Relaxed crystal structures

RuSF2 (R-3m), relaxed in r2SCAN+rVV10:
{"group": "R-3m", "cell": {"a": 3.375, "c": 34.116}, "sites": [["Ru", "6c", 0, 0, 0.2268], ["S", "6c", 0, 0, 0.4116], ["F", "6c", 0, 0, 0.1403], ["F", "6c", 0, 0, 0.3641]]}

RuSF2 (P21/c), relaxed in r2SCAN+rVV10:
{"group": "P2_1/c", "cell": {"a": 7.502, "b": 5.483, "c": 5.562, "beta": 94.77}, "sites": [["Ru", "2a", 0, 0, 0], ["Ru", "2b", 0.5, 0, 0], ["S", "4e", 0.0731, 0.6093, 0.8929], ["F", "4e", 0.2537, 0.1249, 0.9661], ["F", "4e", 0.5531, 0.1945, 0.3017]]}

RuSF2 (P3121), relaxed in r2SCAN+rVV10:
{"group": "P3_121", "cell": {"a": 5.289, "c": 13.966}, "sites": [["Ru", "6c", 0.6906, 0.6657, 0.2508], ["S", "3a", 0.0376, 0, "1/3"], ["S", "3b", 0.6198, 0, "5/6"], ["F", "6c", 0.3265, 0.6438, 0.3265], ["F", "6c", 0.3566, 0.2934, 0.173]]}

RuSF2 (P21/c), relaxed in r2SCAN+rVV10:
{"group": "P2_1/c", "cell": {"a": 35.819, "b": 5.521, "c": 5.54, "beta": 90.76}, "sites": [["Ru", "2a", 0, 0, 0], ["Ru", "4e", 0.0787, 0.5002, 0.0068], ["Ru", "4e", 0.156, -0.0038, 0.0258], ["Ru", "4e", 0.2652, 0.0021, 0.9491], ["Ru", "4e", 0.3829, 0.0008, 0.4823], ["Ru", "2b", 0.5, 0, 0], ["S", "4e", 0.018, 0.6115, 0.8894], ["S", "4e", 0.0609, 0.3878, 0.393], ["S", "4e", 0.0971, 0.6105, 0.6212], ["S", "4e", 0.14, 0.3914, 0.1279], ["S", "4e", 0.1746, 0.6078, 0.9085], ["F", "4e", 0.2128, 0.084, 0.9466], ["F", "4e", 0.2701, 0.1904, 0.259], ["F", "4e", 0.2572, 0.8044, 0.6433], ["F", "4e", 0.3152, 0.9481, 0.9504], ["F", "4e", 0.3319, 0.025, 0.4775], ["F", "4e", 0.434, 0.9864, 0.4863], ["F", "4e", 0.3844, 0.1887, 0.793], ["F", "4e", 0.3812, 0.8098, 0.1725], ["F", "4e", 0.4489, 0.0082, 0.9952], ["F", "4e", 0.5006, 0.1899, 0.3098]]}

RuSF2 (Pc), relaxed in r2SCAN+rVV10:
{"group": "Pc", "cell": {"a": 5.595, "b": 30.302, "c": 5.56, "beta": 90.04}, "sites": [["Ru", "2a", 0, 0.1372, 0], ["Ru", "2a", 0.4916, 0.1377, 0.5023], ["Ru", "2a", -0.0118, 0.0464, 0.4978], ["Ru", "2a", 0.488, 0.0464, -0.0025], ["Ru", "2a", 0.006, 0.2247, 0.4464], ["Ru", "2a", 0.0311, 0.3037, 0.9476], ["Ru", "2a", 0.0353, 0.3821, 0.4461], ["Ru", "2a", 0.036, 0.4607, 0.9466], ["S", "2a", 0.8763, 0.1586, 0.6159], ["S", "2a", 0.3827, 0.1608, 0.8951], ["S", "2a", 0.1075, 0.1162, 0.3854], ["S", "2a", 0.6011, 0.1193, 0.1079], ["S", "2a", 0.6015, 0.0682, 0.6096], ["S", "2a", 0.1011, 0.068, 0.8856], ["S", "2a", 0.3763, 0.0251, 0.3847], ["S", "2a", 0.8744, 0.0256, 0.1093], ["F", "2a", 0.9212, 0.2015, 0.1301], ["F", "2a", 0.3272, 0.2006, 0.4067], ["F", "2a", 0.7157, 0.2506, 0.4917], ["F", "2a", 0.1361, 0.2783, 0.257], ["F", "2a", 0.1242, 0.25, 0.7618], ["F", "2a", 0.3271, 0.3275, 0.8967], ["F", "2a", 0.7329, 0.2798, -0.007], ["F", "2a", 0.93, 0.3564, 0.1324], ["F", "2a", 0.9266, 0.3298, 0.6327], ["F", "2a", 0.3301, 0.3573, 0.4018], ["F", "2a", 0.7408, 0.4072, 0.4897], ["F", "2a", 0.1422, 0.4344, 0.2588], ["F", "2a", 0.1414, 0.4084, 0.7585], ["F", "2a", 0.3307, 0.4856, 0.9027], ["F", "2a", 0.741, 0.4358, -0.0099], ["F", "2a", 0.93, 0.4871, 0.6348]]}

RuSF2 (P21/m), relaxed in r2SCAN+rVV10:
{"group": "P2_1/m", "cell": {"a": 5.469, "b": 7.59, "c": 5.544, "beta": 97.74}, "sites": [["Ru", "2a", 0, 0, 0], ["Ru", "2d", 0.5, 0, 0.5], ["S", "4f", 0.3721, 0.0565, 0.8719], ["F", "4f", 0.1586, 0.0607, 0.3408], ["F", "2e", 0.8821, 0.25, 0.9264], ["F", "2e", 0.6065, 0.25, 0.4508]]}

RuSF2 (P21), relaxed in r2SCAN+rVV10:
{"group": "P2_1", "cell": {"a": 37.675, "b": 5.563, "c": 5.596, "beta": 90.69}, "sites": [["Ru", "2a", 0, 0.9977, 0.7498], ["Ru", "2a", 0.0747, 0.498, 0.7565], ["Ru", "2a", 0.0747, 0.9973, 0.256], ["Ru", "2a", 0.1478, 0.0001, 0.7744], ["Ru", "2a", 0.1481, 0.5026, 0.2661], ["Ru", "2a", 0.2181, 0.4465, 0.7861], ["Ru", "2a", 0.2816, 0.9477, 0.8178], ["Ru", "2a", 0.3446, 0.4464, 0.8313], ["Ru", "2a", 0.408, 0.947, 0.8491], ["Ru", "2a", 0.4704, 0.4475, 0.8812], ["S", "2a", 0.0167, 0.6095, 0.6387], ["S", "2a", 0.017, 0.8855, 0.1388], ["S", "2a", 0.0577, 0.385, 0.1435], ["S", "2a", 0.0579, 0.1091, 0.642], ["S", "2a", 0.0923, 0.6099, 0.3715], ["S", "2a", 0.0921, 0.8857, 0.8709], ["S", "2a", 0.1309, 0.3855, 0.8805], ["S", "2a", 0.1333, 0.1079, 0.3743], ["S", "2a", 0.1649, 0.6161, 0.652], ["S", "2a", 0.1667, 0.8952, 0.1585], ["F", "2a", 0.1994, 0.1305, 0.6995], ["F", "2a", 0.1987, 0.4067, 0.1058], ["F", "2a", 0.2389, 0.4924, 0.4976], ["F", "2a", 0.2611, 0.2569, 0.9203], ["F", "2a", 0.2383, 0.762, 0.9056], ["F", "2a", 0.3004, 0.8962, 0.1161], ["F", "2a", 0.2627, 0.994, 0.5176], ["F", "2a", 0.3241, 0.1326, 0.7226], ["F", "2a", 0.3027, 0.6328, 0.7156], ["F", "2a", 0.3242, 0.4023, 0.1232], ["F", "2a", 0.3653, 0.4902, 0.5403], ["F", "2a", 0.3864, 0.2597, 0.947], ["F", "2a", 0.3653, 0.7593, 0.94], ["F", "2a", 0.4259, 0.9032, 0.1512], ["F", "2a", 0.3894, 0.9929, 0.549], ["F", "2a", 0.4296, 0.6341, 0.7493], ["F", "2a", 0.4508, 0.1353, 0.7623], ["F", "2a", 0.4478, 0.4076, 0.1667], ["F", "2a", 0.4939, 0.483, 0.5988], ["F", "2a", 0.4885, 0.7681, 0.9836]]}

RuSF2 (C2/m), relaxed in r2SCAN+rVV10:
{"group": "C2/m", "cell": {"a": 12.129, "b": 3.367, "c": 6.018, "beta": 107.06}, "sites": [["Ru", "4i", 0.2502, 0, 0.2537], ["S", "4i", 0.8322, 0, 0.1315], ["F", "4i", 0.9732, 0, 0.2246], ["F", "4i", 0.6624, 0, 0.383]]}

RuSF2 (P21/c), relaxed in r2SCAN+rVV10:
{"group": "P2_1/c", "cell": {"a": 21.828, "b": 5.511, "c": 5.548, "beta": 91.28}, "sites": [["Ru", "2a", 0, 0, 0], ["Ru", "4e", 0.1265, 0.4962, 0.0231], ["Ru", "4e", 0.3056, 0.5017, 0.9547], ["Ru", "2b", 0.5, 0, 0], ["S", "4e", 0.0302, 0.1115, 0.6159], ["S", "4e", 0.1006, 0.8911, 0.1251], ["S", "4e", 0.1573, 0.1074, 0.9079], ["F", "4e", 0.2199, 0.5874, 0.9498], ["F", "4e", 0.3146, 0.6913, 0.2639], ["F", "4e", 0.2915, 0.3039, 0.6493], ["F", "4e", 0.3873, 0.4393, 0.958], ["F", "4e", 0.4167, 0.5413, 0.4947], ["F", "4e", 0.5059, 0.6892, 0.8104]]}

RuSF2 (P21), relaxed in r2SCAN+rVV10:
{"group": "P2_1", "cell": {"a": 22.52, "b": 5.557, "c": 5.589, "beta": 91.35}, "sites": [["Ru", "2a", -0.0001, 0.498, 0.7503], ["Ru", "2a", 0.1223, 0.0006, 0.7734], ["Ru", "2a", 0.1228, 0.5023, 0.2653], ["Ru", "2a", 0.24, 0.4468, 0.7923], ["Ru", "2a", 0.3464, 0.9478, 0.8386], ["Ru", "2a", 0.4506, 0.4468, 0.8789], ["S", "2a", 0.0294, 0.6098, 0.3672], ["S", "2a", 0.0294, 0.8851, 0.8651], ["S", "2a", 0.0937, 0.3853, 0.8788], ["S", "2a", 0.0983, 0.1084, 0.3731], ["S", "2a", 0.1511, 0.6159, 0.653], ["S", "2a", 0.1541, 0.8952, 0.1598], ["F", "2a", 0.2089, 0.1304, 0.7032], ["F", "2a", 0.2074, 0.4061, 0.1106], ["F", "2a", 0.2753, 0.4939, 0.5062], ["F", "2a", 0.3117, 0.2579, 0.9344], ["F", "2a", 0.2732, 0.7631, 0.9141], ["F", "2a", 0.3749, 0.8956, 0.1432], ["F", "2a", 0.3167, 0.997, 0.5343], ["F", "2a", 0.382, 0.6311, 0.7419], ["F", "2a", 0.4189, 0.1322, 0.7598], ["F", "2a", 0.4133, 0.405, 0.1638], ["F", "2a", 0.4898, 0.4833, 0.598], ["F", "2a", 0.4803, 0.7686, 0.983]]}

RuSF2 (P21), relaxed in r2SCAN+rVV10:
{"group": "P2_1", "cell": {"a": 35.854, "b": 5.549, "c": 5.598, "beta": 93.33}, "sites": [["Ru", "2a", 0, 0.9983, 0.7499], ["Ru", "2a", 0.0786, 0.4986, 0.7799], ["Ru", "2a", 0.0787, 0.998, 0.2794], ["Ru", "2a", 0.1557, 0.0006, 0.82], ["Ru", "2a", 0.1558, 0.5024, 0.3127], ["Ru", "2a", 0.2293, 0.448, 0.8574], ["Ru", "2a", 0.291, 0.9458, 0.1215], ["Ru", "2a", 0.3503, 0.4453, 0.3773], ["Ru", "2a", 0.4103, 0.9453, 0.6272], ["Ru", "2a", 0.4701, 0.4453, 0.8758], ["S", "2a", 0.0176, 0.61, 0.6438], ["S", "2a", 0.0179, 0.8863, 0.1439], ["S", "2a", 0.0607, 0.3859, 0.1614], ["S", "2a", 0.0609, 0.1096, 0.66], ["S", "2a", 0.0971, 0.6104, 0.4003], ["S", "2a", 0.097, 0.8867, 0.8997], ["S", "2a", 0.1378, 0.3862, 0.9215], ["S", "2a", 0.1402, 0.1079, 0.416], ["S", "2a", 0.1734, 0.6163, 0.7036], ["S", "2a", 0.1754, 0.8957, 0.2107], ["F", "2a", 0.2105, 0.1314, 0.7569], ["F", "2a", 0.2091, 0.3996, 0.17], ["F", "2a", 0.2512, 0.5032, 0.5774], ["F", "2a", 0.2763, 0.2642, -0.0062], ["F", "2a", 0.2458, 0.7733, 0.986], ["F", "2a", 0.2673, 1.0152, 0.3959], ["F", "2a", 0.3136, 0.8688, 0.8468], ["F", "2a", 0.3362, 0.1211, 0.2476], ["F", "2a", 0.3046, 0.622, 0.259], ["F", "2a", 0.3289, 0.3658, 0.6561], ["F", "2a", 0.3716, 0.5246, 0.0984], ["F", "2a", 0.3962, 0.2678, 0.4924], ["F", "2a", 0.3644, 0.7672, 0.5127], ["F", "2a", 0.3895, 1.0288, 0.9067], ["F", "2a", 0.4312, 0.8622, 0.348], ["F", "2a", 0.4562, 0.1234, 0.739], ["F", "2a", 0.4241, 0.6234, 0.7638], ["F", "2a", 0.4493, 0.3608, 0.1549], ["F", "2a", 0.4909, 0.5299, 0.5968], ["F", "2a", 0.4839, 0.7673, 1.0128]]}

RuSF2 (P21), relaxed in r2SCAN+rVV10:
{"group": "P2_1", "cell": {"a": 7.466, "b": 5.517, "c": 5.528, "beta": 97.77}, "sites": [["Ru", "2a", -0.0002, 0, 0.7593], ["Ru", "2a", 0.3444, 0.4421, 0.8419], ["S", "2a", 0.0799, 0.6076, 0.6538], ["S", "2a", 0.0933, 0.8923, 0.156], ["F", "2a", 0.2537, 0.1219, 0.7156], ["F", "2a", 0.2452, 0.3817, 0.1538], ["F", "2a", 0.4621, 0.4993, 0.5758], ["F", "2a", 0.4273, 0.759, 0.9848]]}

RuSF2 (C2/m), relaxed in r2SCAN+rVV10:
{"group": "C2/m", "cell": {"a": 11.796, "b": 5.965, "c": 7.306, "beta": 110.9}, "sites": [["Ru", "4g", 0, 0.2247, 0], ["Ru", "4h", 0, 0.2253, 0.5], ["S", "4i", 0.1479, 0, 0.6776], ["S", "4i", 0.1474, 0, 0.99], ["F", "4i", 0.3963, 0, 0.3751], ["F", "4i", 0.398, 0, 0.0096], ["F", "8j", 0.0798, 0.2495, 0.2958]]}
